Relaxed structures from a DFT study of MeSH adsorbed on bare θ-TaN(0001), ending in Ta

They can include metastable forms and reference structures, such as a clean host or a free molecule. Learned potentials proposed many of the starting structures, and made any amorphous part.

A slab (CH4N36STa48), relaxed in r2SCAN+rVV10 with the first 36 atoms held:
90
Lattice="10.1499 0 0 -5.0749 8.79 0 0 0 30" pbc="T T F"
Ta 0 0 5
Ta 5.075 0 5
Ta 2.537 1.465 5
Ta 7.612 1.465 5
Ta 0 2.93 5
Ta 5.075 2.93 5
Ta -2.537 4.395 5
Ta 2.537 4.395 5
Ta 0 5.86 5
Ta 5.075 5.86 5
Ta -2.537 7.325 5
Ta 2.537 7.325 5
N 3.383 0 6.44
N 8.458 0 6.44
N 0.846 1.465 6.44
N 5.921 1.465 6.44
N -1.692 2.93 6.44
N 3.383 2.93 6.44
N 0.846 4.395 6.44
N 5.921 4.395 6.44
N -1.692 5.86 6.44
N 3.383 5.86 6.44
N -4.229 7.325 6.44
N 0.846 7.325 6.44
Ta 0 0 7.88
Ta 5.075 0 7.88
Ta 2.537 1.465 7.88
Ta 7.612 1.465 7.88
Ta 0 2.93 7.88
Ta 5.075 2.93 7.88
Ta -2.537 4.395 7.88
Ta 2.537 4.395 7.88
Ta 0 5.86 7.88
Ta 5.075 5.86 7.88
Ta -2.537 7.325 7.88
Ta 2.537 7.325 7.88
N 3.381 0.001 9.322
N 8.458 -0.001 9.321
N 0.846 1.465 9.326
N 5.921 1.464 9.321
N -1.69 2.929 9.322
N 3.381 2.928 9.323
N 0.844 4.392 9.323
N 5.92 4.394 9.322
N -1.693 5.86 9.322
N 3.382 5.859 9.322
N -4.229 7.324 9.321
N 0.845 7.324 9.322
Ta 0.001 0.003 10.77
Ta 5.077 0.001 10.767
Ta 2.537 1.465 10.777
Ta 7.614 1.465 10.768
Ta 0.001 2.929 10.777
Ta 5.074 2.929 10.767
Ta -2.537 4.397 10.767
Ta 2.536 4.392 10.767
Ta 0 5.859 10.767
Ta 5.074 5.859 10.767
Ta -2.538 7.326 10.768
Ta 2.537 7.323 10.767
N 0.847 1.466 12.196
N 5.926 1.463 12.176
N 3.386 2.935 12.185
N 8.447 2.932 12.18
N 0.849 4.4 12.185
N 5.923 4.395 12.178
N -1.696 5.863 12.176
N 3.379 5.853 12.178
N 0.845 7.327 12.179
N 5.918 7.32 12.175
N -1.684 8.781 12.18
N 3.38 8.785 12.175
Ta 5.067 0.004 13.642
Ta 7.615 1.462 13.646
Ta 5.095 2.935 13.641
Ta -2.529 4.39 13.642
Ta 2.545 4.408 13.631
Ta -0.005 5.88 13.641
Ta 5.07 5.851 13.646
Ta -2.541 7.325 13.646
Ta 2.533 7.317 13.646
Ta 5.048 8.744 13.637
Ta 2.566 1.454 13.675
Ta -0.023 2.949 13.676
S 1.285 2.221 15.631
H 0.758 1.309 16.498
H 2.392 4.154 16.51
C 1.91 3.295 16.979
H 2.634 2.727 17.564
H 1.062 3.62 17.582

A slab (CH4N36STa48), relaxed in r2SCAN+rVV10 with the first 36 atoms held:
90
Lattice="10.1499 0 0 -5.0749 8.79 0 0 0 30" pbc="T T F"
Ta 0 0 5
Ta 5.075 0 5
Ta 2.537 1.465 5
Ta 7.612 1.465 5
Ta 0 2.93 5
Ta 5.075 2.93 5
Ta -2.537 4.395 5
Ta 2.537 4.395 5
Ta 0 5.86 5
Ta 5.075 5.86 5
Ta -2.537 7.325 5
Ta 2.537 7.325 5
N 3.383 0 6.44
N 8.458 0 6.44
N 0.846 1.465 6.44
N 5.921 1.465 6.44
N -1.692 2.93 6.44
N 3.383 2.93 6.44
N 0.846 4.395 6.44
N 5.921 4.395 6.44
N -1.692 5.86 6.44
N 3.383 5.86 6.44
N -4.229 7.325 6.44
N 0.846 7.325 6.44
Ta 0 0 7.88
Ta 5.075 0 7.88
Ta 2.537 1.465 7.88
Ta 7.612 1.465 7.88
Ta 0 2.93 7.88
Ta 5.075 2.93 7.88
Ta -2.537 4.395 7.88
Ta 2.537 4.395 7.88
Ta 0 5.86 7.88
Ta 5.075 5.86 7.88
Ta -2.537 7.325 7.88
Ta 2.537 7.325 7.88
N 3.383 -0.001 9.322
N 8.456 0.001 9.323
N 0.844 1.466 9.323
N 5.922 1.464 9.323
N 3.384 2.93 9.322
N 8.457 2.929 9.329
N 0.844 4.392 9.322
N 5.923 4.394 9.323
N -1.693 5.857 9.323
N 3.383 5.859 9.322
N -4.23 7.326 9.322
N 0.844 7.322 9.323
Ta -0.002 0.003 10.767
Ta 2.538 1.467 10.765
Ta 7.612 1.464 10.777
Ta -0.003 2.928 10.777
Ta 5.079 2.93 10.767
Ta 2.539 4.394 10.764
Ta 7.612 4.392 10.777
Ta -0.003 5.855 10.767
Ta 5.076 5.862 10.764
Ta -2.539 7.326 10.764
Ta 2.535 7.323 10.766
Ta 0 8.787 10.766
N 3.378 0.003 12.18
N 0.854 1.458 12.182
N 5.907 1.463 12.18
N 3.389 2.93 12.179
N 8.456 2.926 12.207
N 0.854 4.395 12.179
N 5.91 4.399 12.182
N -1.695 5.867 12.179
N 3.388 5.857 12.18
N -4.232 7.33 12.179
N 0.841 7.316 12.187
N 3.388 8.777 12.18
Ta 5.056 0.014 13.638
Ta 2.544 1.458 13.644
Ta 5.051 2.925 13.642
Ta 2.546 4.391 13.641
Ta -0.006 5.851 13.627
Ta 5.065 5.862 13.644
Ta -2.546 7.331 13.641
Ta 2.558 7.316 13.638
Ta 5.083 8.767 13.641
Ta 7.58 1.41 13.667
Ta 0.056 2.935 13.669
Ta -2.561 4.447 13.669
H 0.842 7.319 14.731
S 8.432 2.886 15.387
C 8.446 2.911 17.206
H 8.968 2.016 17.537
H 7.41 2.916 17.537
H -1.181 3.814 17.513

A slab (CH4N36STa48), relaxed in r2SCAN+rVV10 with the first 36 atoms held:
90
Lattice="10.1499 0 0 -5.0749 8.79 0 0 0 30" pbc="T T F"
Ta 0 0 5
Ta 5.075 0 5
Ta 2.537 1.465 5
Ta 7.612 1.465 5
Ta 0 2.93 5
Ta 5.075 2.93 5
Ta -2.537 4.395 5
Ta 2.537 4.395 5
Ta 0 5.86 5
Ta 5.075 5.86 5
Ta -2.537 7.325 5
Ta 2.537 7.325 5
N 3.383 0 6.44
N 8.458 0 6.44
N 0.846 1.465 6.44
N 5.921 1.465 6.44
N -1.692 2.93 6.44
N 3.383 2.93 6.44
N 0.846 4.395 6.44
N 5.921 4.395 6.44
N -1.692 5.86 6.44
N 3.383 5.86 6.44
N -4.229 7.325 6.44
N 0.846 7.325 6.44
Ta 0 0 7.88
Ta 5.075 0 7.88
Ta 2.537 1.465 7.88
Ta 7.612 1.465 7.88
Ta 0 2.93 7.88
Ta 5.075 2.93 7.88
Ta -2.537 4.395 7.88
Ta 2.537 4.395 7.88
Ta 0 5.86 7.88
Ta 5.075 5.86 7.88
Ta -2.537 7.325 7.88
Ta 2.537 7.325 7.88
N 8.458 -0.001 9.32
N 0.843 1.467 9.323
N 5.92 1.464 9.32
N -1.691 2.931 9.325
N 3.382 2.93 9.32
N 0.843 4.394 9.325
N 5.923 4.394 9.321
N -1.691 5.858 9.328
N 3.383 5.859 9.32
N -4.228 7.325 9.32
N 0.844 7.322 9.322
N -1.692 8.789 9.321
Ta 5.073 0 10.765
Ta 10.148 0.002 10.766
Ta 2.536 1.467 10.766
Ta 7.614 1.466 10.766
Ta -0.002 2.93 10.777
Ta 5.076 2.929 10.764
Ta -2.537 4.396 10.778
Ta 2.535 4.394 10.767
Ta 0 5.86 10.779
Ta 5.076 5.86 10.764
Ta -2.537 7.323 10.771
Ta 2.537 7.323 10.763
N 3.379 0.003 12.171
N 0.841 1.469 12.188
N 5.92 1.461 12.172
N 3.388 2.929 12.173
N 8.462 2.921 12.193
N 0.849 4.385 12.198
N 5.912 4.393 12.176
N -1.689 5.856 12.198
N 3.39 5.856 12.167
N 0.85 7.328 12.179
N 5.915 7.327 12.176
N 3.38 8.784 12.171
Ta 7.583 1.42 13.633
Ta 2.535 1.468 13.637
Ta 5.079 2.919 13.637
Ta 2.581 4.399 13.637
Ta 5.086 5.863 13.638
Ta 2.554 7.313 13.635
Ta -2.563 7.355 13.646
Ta -0.009 8.786 13.635
Ta 5.078 8.781 13.638
Ta -0.014 2.947 13.694
Ta 7.593 4.368 13.672
Ta 0.03 5.861 13.674
H -0.86 7.348 14.686
H 0.414 2.366 15.626
S -0.976 4.598 15.559
C -0.105 3.147 16.299
H -0.835 2.58 16.874
H 0.699 3.544 16.918

A slab (CH4N36STa48), relaxed in r2SCAN+rVV10 with the first 36 atoms held:
90
Lattice="10.1499 0 0 -5.0749 8.79 0 0 0 30" pbc="T T F"
Ta 0 0 5
Ta 5.075 0 5
Ta 2.537 1.465 5
Ta 7.612 1.465 5
Ta 0 2.93 5
Ta 5.075 2.93 5
Ta -2.537 4.395 5
Ta 2.537 4.395 5
Ta 0 5.86 5
Ta 5.075 5.86 5
Ta -2.537 7.325 5
Ta 2.537 7.325 5
N 3.383 0 6.44
N 8.458 0 6.44
N 0.846 1.465 6.44
N 5.921 1.465 6.44
N -1.692 2.93 6.44
N 3.383 2.93 6.44
N 0.846 4.395 6.44
N 5.921 4.395 6.44
N -1.692 5.86 6.44
N 3.383 5.86 6.44
N -4.229 7.325 6.44
N 0.846 7.325 6.44
Ta 0 0 7.88
Ta 5.075 0 7.88
Ta 2.537 1.465 7.88
Ta 7.612 1.465 7.88
Ta 0 2.93 7.88
Ta 5.075 2.93 7.88
Ta -2.537 4.395 7.88
Ta 2.537 4.395 7.88
Ta 0 5.86 7.88
Ta 5.075 5.86 7.88
Ta -2.537 7.325 7.88
Ta 2.537 7.325 7.88
N 8.458 0 9.322
N 0.845 1.464 9.322
N 5.919 1.466 9.323
N 3.385 2.93 9.322
N 8.456 2.932 9.324
N 0.846 4.394 9.322
N 5.921 4.395 9.329
N -1.694 5.856 9.324
N 3.385 5.859 9.324
N 0.846 7.323 9.322
N 5.919 7.322 9.324
N -1.692 8.788 9.321
Ta -0.001 0.002 10.767
Ta 2.538 1.464 10.764
Ta 7.611 1.468 10.766
Ta -0.001 2.932 10.766
Ta 5.075 2.93 10.775
Ta 2.542 4.395 10.768
Ta 7.61 4.396 10.778
Ta 0 5.856 10.766
Ta 5.077 5.859 10.777
Ta -2.54 7.322 10.766
Ta 2.538 7.326 10.768
Ta -0.001 8.788 10.764
N 8.455 0.003 12.181
N 0.846 1.469 12.177
N 5.921 1.453 12.173
N -1.691 2.936 12.187
N 3.376 2.924 12.178
N 0.853 4.39 12.177
N 5.926 4.395 12.219
N -1.688 5.855 12.187
N 3.376 5.86 12.182
N -4.227 7.337 12.177
N 0.843 7.32 12.178
N -1.691 8.785 12.172
Ta 0.006 0.008 13.644
Ta 2.527 1.46 13.638
Ta 7.613 1.451 13.628
Ta -0.006 2.912 13.638
Ta 2.502 4.382 13.639
Ta 0.007 5.863 13.636
Ta 2.528 7.32 13.643
Ta -2.509 7.362 13.629
Ta 0.015 8.78 13.641
Ta 5.057 2.869 13.664
Ta -2.508 4.401 13.692
Ta 5.059 5.918 13.662
H 4.214 7.362 14.716
S 5.665 4.381 15.478
H -1.924 4.465 15.777
C 7.281 4.389 16.389
H 7.334 3.459 16.95
H -2.881 5.27 17.027

A slab (CH4N36STa48), relaxed in rev-vdW-DF2 with the first 36 atoms held:
90
Lattice="10.1844 0 0 -5.0922 8.8199 0 0 0 30.102" pbc="T T F"
Ta 0 0 5.017
Ta 5.092 0 5.017
Ta 2.546 1.47 5.017
Ta 7.638 1.47 5.017
Ta 0 2.94 5.017
Ta 5.092 2.94 5.017
Ta -2.546 4.41 5.017
Ta 2.546 4.41 5.017
Ta 0 5.88 5.017
Ta 5.092 5.88 5.017
Ta -2.546 7.35 5.017
Ta 2.546 7.35 5.017
N 3.394 0 6.462
N 8.487 0 6.462
N 0.849 1.47 6.462
N 5.941 1.47 6.462
N -1.698 2.94 6.462
N 3.395 2.94 6.462
N 0.849 4.41 6.462
N 5.941 4.41 6.462
N -1.698 5.88 6.462
N 3.394 5.88 6.462
N -4.243 7.35 6.462
N 0.849 7.35 6.462
Ta 0 0 7.907
Ta 5.092 0 7.907
Ta 2.546 1.47 7.907
Ta 7.638 1.47 7.907
Ta 0 2.94 7.907
Ta 5.092 2.94 7.907
Ta -2.546 4.41 7.907
Ta 2.546 4.41 7.907
Ta 0 5.88 7.907
Ta 5.092 5.88 7.907
Ta -2.546 7.35 7.907
Ta 2.546 7.35 7.907
N 3.394 -0.001 9.354
N 8.487 0 9.353
N 0.847 1.472 9.354
N 5.941 1.47 9.353
N -1.697 2.94 9.358
N 3.395 2.94 9.353
N 0.847 4.408 9.355
N 5.944 4.409 9.354
N -1.698 5.878 9.355
N 3.394 5.879 9.354
N 0.848 7.349 9.354
N -4.244 7.35 9.353
Ta 0 0.001 10.804
Ta 2.547 1.471 10.802
Ta 7.639 1.472 10.806
Ta -0.001 2.94 10.812
Ta 5.093 2.941 10.804
Ta -2.545 4.409 10.812
Ta 2.546 4.409 10.803
Ta -0.002 5.877 10.804
Ta 5.092 5.882 10.802
Ta -2.547 7.349 10.803
Ta 2.545 7.349 10.803
Ta 0 8.819 10.803
N 3.393 0.002 12.219
N 0.855 1.463 12.221
N 5.936 1.466 12.217
N -1.696 2.942 12.241
N 3.4 2.937 12.219
N 0.852 4.416 12.229
N 5.931 4.412 12.221
N -1.694 5.886 12.229
N 3.398 5.88 12.219
N 0.844 7.342 12.22
N 5.936 7.353 12.219
N 3.394 8.813 12.217
Ta 10.178 0.001 13.688
Ta 7.614 1.428 13.681
Ta 2.54 1.476 13.684
Ta 0.028 2.931 13.718
Ta 5.096 2.935 13.688
Ta 2.566 4.417 13.684
Ta 7.617 4.43 13.717
Ta 0.009 5.895 13.677
Ta 5.101 5.878 13.684
Ta 2.543 7.341 13.689
Ta -2.55 7.371 13.684
Ta -0.007 8.813 13.689
S -1.22 3.769 15.678
H 7.839 1.837 16.559
H -0.688 4.691 16.57
C 8.342 2.693 17.035
H -0.984 2.354 17.628
H 7.629 3.273 17.635

A slab (CH4N36STa48), relaxed in vdW-DF2 with the first 36 atoms held:
90
Lattice="10.427 0 0 -5.2135 9.03 0 0 0 30.819" pbc="T T F"
Ta 0 0 5.137
Ta 5.214 0 5.137
Ta 2.606 1.505 5.137
Ta 7.82 1.505 5.137
Ta 0 3.01 5.137
Ta 5.214 3.01 5.137
Ta -2.606 4.515 5.137
Ta 2.606 4.515 5.137
Ta 0 6.02 5.137
Ta 5.213 6.02 5.137
Ta -2.606 7.525 5.137
Ta 2.606 7.525 5.137
N 3.475 0 6.616
N 8.689 0 6.616
N 0.869 1.505 6.616
N 6.083 1.505 6.616
N -1.738 3.01 6.616
N 3.475 3.01 6.616
N 0.869 4.515 6.616
N 6.083 4.515 6.616
N -1.738 6.02 6.616
N 3.475 6.02 6.616
N -4.345 7.525 6.616
N 0.869 7.525 6.616
Ta 0 0 8.095
Ta 5.214 0 8.095
Ta 2.606 1.505 8.095
Ta 7.82 1.505 8.095
Ta 0 3.01 8.095
Ta 5.214 3.01 8.095
Ta -2.606 4.515 8.095
Ta 2.606 4.515 8.095
Ta 0 6.02 8.095
Ta 5.213 6.02 8.095
Ta -2.606 7.525 8.095
Ta 2.606 7.525 8.095
N 3.475 -0.001 9.576
N 8.689 -0.001 9.575
N 0.867 1.507 9.577
N 6.082 1.505 9.575
N -1.738 3.01 9.581
N 3.476 3.009 9.575
N 0.867 4.512 9.577
N 6.085 4.514 9.577
N -1.739 6.017 9.577
N 3.475 6.019 9.575
N -4.346 7.525 9.575
N 0.868 7.524 9.575
Ta 0 0.002 11.062
Ta 2.608 1.506 11.061
Ta 7.822 1.508 11.064
Ta -0.002 3.011 11.074
Ta 5.215 3.011 11.062
Ta -2.605 4.514 11.074
Ta 2.607 4.514 11.062
Ta -0.003 6.016 11.061
Ta 5.214 6.022 11.061
Ta -2.608 7.524 11.062
Ta 2.606 7.523 11.059
Ta -0.001 9.029 11.059
N 3.473 0.001 12.501
N 0.874 1.503 12.507
N 6.077 1.499 12.496
N -1.737 3.012 12.527
N 3.481 3.008 12.501
N 0.872 4.519 12.512
N 6.078 4.518 12.508
N -1.736 6.024 12.513
N 3.478 6.018 12.501
N 0.863 7.515 12.499
N 6.078 7.528 12.501
N 3.473 9.023 12.496
Ta 7.787 1.447 14.006
Ta 2.596 1.512 14.016
Ta 5.215 3.003 14.021
Ta 2.627 4.524 14.016
Ta 0.017 6.05 14.002
Ta 5.225 6.014 14.016
Ta -2.609 7.547 14.016
Ta 2.606 7.513 14.02
Ta -0.01 9.023 14.02
Ta 5.207 9.028 14.021
Ta 0.033 2.998 14.066
Ta 7.793 4.537 14.066
S -1.254 3.845 16.09
H 8.065 1.899 17.039
H -0.72 4.767 16.968
C 8.554 2.76 17.494
H -1.01 2.45 18.082
H 7.848 3.343 18.083

A slab (CH4N36STa48), relaxed in RPBE with the first 36 atoms held:
90
Lattice="10.2676 0 0 -5.1338 8.892 0 0 0 30.348" pbc="T T F"
Ta 0 0 5.058
Ta 5.134 0 5.058
Ta 2.566 1.482 5.058
Ta 7.7 1.482 5.058
Ta 0 2.964 5.058
Ta 5.134 2.964 5.058
Ta -2.566 4.446 5.058
Ta 2.566 4.446 5.058
Ta 0 5.928 5.058
Ta 5.134 5.928 5.058
Ta -2.566 7.41 5.058
Ta 2.566 7.41 5.058
N 3.422 0 6.515
N 8.556 0 6.515
N 0.856 1.482 6.515
N 5.99 1.482 6.515
N -1.712 2.964 6.515
N 3.422 2.964 6.515
N 0.856 4.446 6.515
N 5.99 4.446 6.515
N -1.712 5.928 6.515
N 3.422 5.928 6.515
N -4.278 7.41 6.515
N 0.856 7.41 6.515
Ta 0 0 7.971
Ta 5.134 0 7.971
Ta 2.566 1.482 7.971
Ta 7.7 1.482 7.971
Ta 0 2.964 7.971
Ta 5.134 2.964 7.971
Ta -2.566 4.446 7.971
Ta 2.566 4.446 7.971
Ta 0 5.928 7.971
Ta 5.134 5.928 7.971
Ta -2.566 7.41 7.971
Ta 2.566 7.41 7.971
N 3.422 -0.001 9.43
N 8.556 -0.001 9.429
N 0.853 1.484 9.431
N 5.989 1.482 9.429
N -1.711 2.964 9.435
N 3.423 2.963 9.429
N 0.854 4.443 9.431
N 5.992 4.445 9.431
N -1.713 5.925 9.431
N 3.422 5.927 9.43
N -4.279 7.41 9.429
N 0.855 7.409 9.43
Ta 0 0.001 10.892
Ta 2.568 1.483 10.891
Ta 7.702 1.484 10.894
Ta -0.001 2.965 10.902
Ta 5.135 2.964 10.892
Ta -2.566 4.445 10.902
Ta 2.566 4.445 10.892
Ta -0.002 5.925 10.892
Ta 5.134 5.93 10.891
Ta -2.567 7.409 10.892
Ta 2.566 7.409 10.89
Ta -0.001 8.891 10.89
N 3.42 0.002 12.316
N 0.862 1.476 12.32
N 5.984 1.477 12.313
N -1.71 2.966 12.34
N 3.428 2.962 12.316
N 5.98 4.448 12.32
N 0.859 4.452 12.327
N -1.708 5.934 12.327
N 3.426 5.927 12.316
N 0.851 7.401 12.316
N 5.985 7.414 12.316
N 3.42 8.885 12.313
Ta 10.261 0.001 13.798
Ta 7.673 1.434 13.79
Ta 2.559 1.489 13.794
Ta 0.026 2.956 13.836
Ta 5.138 2.959 13.798
Ta 2.589 4.454 13.794
Ta 7.681 4.465 13.836
Ta 0.011 5.947 13.784
Ta 5.144 5.925 13.793
Ta -2.571 7.433 13.794
Ta 2.564 7.399 13.797
Ta -0.008 8.883 13.797
S -1.213 3.825 15.821
H -0.668 4.766 16.676
H 7.949 1.918 16.814
C 8.455 2.793 17.242
H -0.941 2.487 17.834
H 7.754 3.396 17.831

A slab (N36Ta48), relaxed in RPBE with the first 36 atoms held:
84
Lattice="10.2676 0 0 -5.1338 8.892 0 0 0 30.348" pbc="T T F"
Ta 0 0 5.058
Ta 5.134 0 5.058
Ta 2.566 1.482 5.058
Ta 7.7 1.482 5.058
Ta 0 2.964 5.058
Ta 5.134 2.964 5.058
Ta -2.566 4.446 5.058
Ta 2.566 4.446 5.058
Ta 0 5.928 5.058
Ta 5.134 5.928 5.058
Ta -2.566 7.41 5.058
Ta 2.566 7.41 5.058
N 3.422 0 6.515
N 8.556 0 6.515
N 0.856 1.482 6.515
N 5.99 1.482 6.515
N -1.712 2.964 6.515
N 3.422 2.964 6.515
N 0.856 4.446 6.515
N 5.99 4.446 6.515
N -1.712 5.928 6.515
N 3.422 5.928 6.515
N -4.278 7.41 6.515
N 0.856 7.41 6.515
Ta 0 0 7.971
Ta 5.134 0 7.971
Ta 2.566 1.482 7.971
Ta 7.7 1.482 7.971
Ta 0 2.964 7.971
Ta 5.134 2.964 7.971
Ta -2.566 4.446 7.971
Ta 2.566 4.446 7.971
Ta 0 5.928 7.971
Ta 5.134 5.928 7.971
Ta -2.566 7.41 7.971
Ta 2.566 7.41 7.971
N 3.422 -0.001 9.431
N 8.556 -0.001 9.431
N 0.855 1.481 9.431
N 5.989 1.481 9.431
N -1.712 2.963 9.431
N 3.422 2.963 9.431
N 0.855 4.445 9.431
N 5.989 4.445 9.431
N -1.712 5.927 9.431
N 3.422 5.927 9.431
N -4.279 7.409 9.431
N 0.855 7.409 9.431
Ta 0 0 10.894
Ta 5.134 0 10.894
Ta 2.567 1.482 10.894
Ta 7.701 1.482 10.894
Ta 0 2.964 10.894
Ta 5.134 2.964 10.894
Ta -2.567 4.446 10.894
Ta 2.567 4.446 10.894
Ta 0 5.928 10.894
Ta 5.134 5.928 10.894
Ta -2.567 7.41 10.894
Ta 2.567 7.41 10.894
N 0.855 1.481 12.319
N 5.989 1.481 12.319
N 3.422 2.963 12.319
N 8.556 2.963 12.319
N 0.855 4.445 12.319
N 5.989 4.445 12.319
N -1.712 5.927 12.319
N 3.422 5.927 12.319
N 0.855 7.409 12.319
N 5.989 7.409 12.319
N -1.712 8.891 12.319
N 3.422 8.891 12.319
Ta 2.566 1.48 13.799
Ta 7.699 1.48 13.799
Ta -0.001 2.962 13.799
Ta 5.133 2.962 13.799
Ta 2.566 4.444 13.799
Ta 7.699 4.444 13.799
Ta -0.001 5.926 13.799
Ta 5.133 5.926 13.799
Ta -2.568 7.408 13.799
Ta 2.566 7.408 13.799
Ta -0.001 8.89 13.799
Ta 5.133 8.89 13.799

A slab (CH4N36STa48), relaxed in rev-vdW-DF2 with the first 36 atoms held:
90
Lattice="10.1844 0 0 -5.0922 8.8199 0 0 0 30.102" pbc="T T F"
Ta 0 0 5.017
Ta 5.092 0 5.017
Ta 2.546 1.47 5.017
Ta 7.638 1.47 5.017
Ta 0 2.94 5.017
Ta 5.092 2.94 5.017
Ta -2.546 4.41 5.017
Ta 2.546 4.41 5.017
Ta 0 5.88 5.017
Ta 5.092 5.88 5.017
Ta -2.546 7.35 5.017
Ta 2.546 7.35 5.017
N 3.394 0 6.462
N 8.487 0 6.462
N 0.849 1.47 6.462
N 5.941 1.47 6.462
N -1.698 2.94 6.462
N 3.395 2.94 6.462
N 0.849 4.41 6.462
N 5.941 4.41 6.462
N -1.698 5.88 6.462
N 3.394 5.88 6.462
N -4.243 7.35 6.462
N 0.849 7.35 6.462
Ta 0 0 7.907
Ta 5.092 0 7.907
Ta 2.546 1.47 7.907
Ta 7.638 1.47 7.907
Ta 0 2.94 7.907
Ta 5.092 2.94 7.907
Ta -2.546 4.41 7.907
Ta 2.546 4.41 7.907
Ta 0 5.88 7.907
Ta 5.092 5.88 7.907
Ta -2.546 7.35 7.907
Ta 2.546 7.35 7.907
N 8.485 0.001 9.353
N 0.848 1.471 9.353
N 5.939 1.471 9.354
N -1.699 2.942 9.355
N 3.398 2.939 9.354
N 0.85 4.409 9.355
N 5.941 4.41 9.36
N -1.698 5.877 9.355
N 3.398 5.88 9.354
N 0.848 7.348 9.353
N 5.939 7.348 9.354
N -1.699 8.818 9.353
Ta 10.181 0.001 10.8
Ta 2.547 1.468 10.8
Ta 7.636 1.474 10.803
Ta 0.002 2.941 10.804
Ta 5.093 2.939 10.813
Ta 2.551 4.41 10.804
Ta 7.636 4.41 10.813
Ta 0.002 5.878 10.803
Ta 5.093 5.88 10.813
Ta -2.549 7.345 10.802
Ta 2.546 7.351 10.801
Ta -0.003 8.818 10.801
N 8.48 0.004 12.218
N 0.848 1.469 12.224
N 5.94 1.456 12.221
N -1.69 2.931 12.224
N 3.388 2.935 12.221
N 0.858 4.407 12.226
N 5.942 4.41 12.248
N -1.69 5.888 12.224
N 3.388 5.884 12.221
N 0.848 7.348 12.224
N -4.245 7.363 12.22
N -1.703 8.814 12.217
Ta -0.005 0.013 13.682
Ta 7.644 1.431 13.679
Ta 2.533 1.477 13.683
Ta 0.002 2.93 13.69
Ta 5.07 2.887 13.715
Ta -2.499 4.411 13.705
Ta 2.541 4.407 13.679
Ta 0.002 5.885 13.688
Ta 5.071 5.93 13.712
Ta 2.533 7.337 13.683
Ta -2.54 7.388 13.677
Ta -0.003 8.803 13.683
H -0.826 4.411 14.782
S 5.92 4.392 15.439
C 5.985 4.416 17.271
H 6.521 3.514 17.589
H 4.952 4.419 17.634
H 6.518 5.327 17.566

A slab (CH4N36STa48), relaxed in vdW-DF2 with the first 36 atoms held:
90
Lattice="10.427 0 0 -5.2135 9.03 0 0 0 30.819" pbc="T T F"
Ta 0 0 5.137
Ta 5.214 0 5.137
Ta 2.606 1.505 5.137
Ta 7.82 1.505 5.137
Ta 0 3.01 5.137
Ta 5.214 3.01 5.137
Ta -2.606 4.515 5.137
Ta 2.606 4.515 5.137
Ta 0 6.02 5.137
Ta 5.213 6.02 5.137
Ta -2.606 7.525 5.137
Ta 2.606 7.525 5.137
N 3.475 0 6.616
N 8.689 0 6.616
N 0.869 1.505 6.616
N 6.083 1.505 6.616
N -1.738 3.01 6.616
N 3.475 3.01 6.616
N 0.869 4.515 6.616
N 6.083 4.515 6.616
N -1.738 6.02 6.616
N 3.475 6.02 6.616
N -4.345 7.525 6.616
N 0.869 7.525 6.616
Ta 0 0 8.095
Ta 5.214 0 8.095
Ta 2.606 1.505 8.095
Ta 7.82 1.505 8.095
Ta 0 3.01 8.095
Ta 5.214 3.01 8.095
Ta -2.606 4.515 8.095
Ta 2.606 4.515 8.095
Ta 0 6.02 8.095
Ta 5.213 6.02 8.095
Ta -2.606 7.525 8.095
Ta 2.606 7.525 8.095
N 8.687 0.001 9.575
N 0.868 1.506 9.575
N 6.08 1.507 9.576
N -1.74 3.012 9.577
N 3.479 3.009 9.576
N 0.87 4.514 9.577
N 6.083 4.514 9.583
N -1.739 6.017 9.577
N 3.478 6.019 9.576
N 0.868 7.523 9.575
N 6.08 7.522 9.576
N -1.739 9.028 9.575
Ta 10.423 0.001 11.058
Ta 2.607 1.502 11.058
Ta 7.817 1.511 11.061
Ta 0.002 3.012 11.061
Ta 5.215 3.01 11.074
Ta 2.613 4.514 11.062
Ta 7.818 4.515 11.072
Ta 0.002 6.017 11.061
Ta 5.215 6.019 11.074
Ta -2.611 7.519 11.06
Ta 2.607 7.527 11.059
Ta -0.004 9.028 11.058
N 8.68 0.006 12.499
N 0.867 1.505 12.509
N 6.077 1.491 12.505
N -1.729 3.005 12.507
N 3.471 3.001 12.505
N 0.879 4.512 12.508
N 6.087 4.514 12.54
N -1.729 6.022 12.507
N 3.471 6.027 12.505
N -4.35 7.536 12.504
N 0.867 7.521 12.509
N -1.746 9.02 12.498
Ta -0.004 0.011 14.013
Ta 2.591 1.513 14.014
Ta 7.831 1.456 14.008
Ta 0.005 2.989 14.021
Ta -2.557 4.515 14.041
Ta 2.593 4.512 14.008
Ta 0.005 6.036 14.02
Ta 2.593 7.51 14.015
Ta -2.596 7.571 14.007
Ta -0.003 9.013 14.014
Ta 5.183 2.944 14.058
Ta 5.185 6.083 14.055
H -0.837 4.515 15.086
S 6.06 4.499 15.818
C 6.135 4.526 17.692
H 6.642 3.616 18.004
H 6.693 5.415 17.975
H 5.111 4.56 18.054
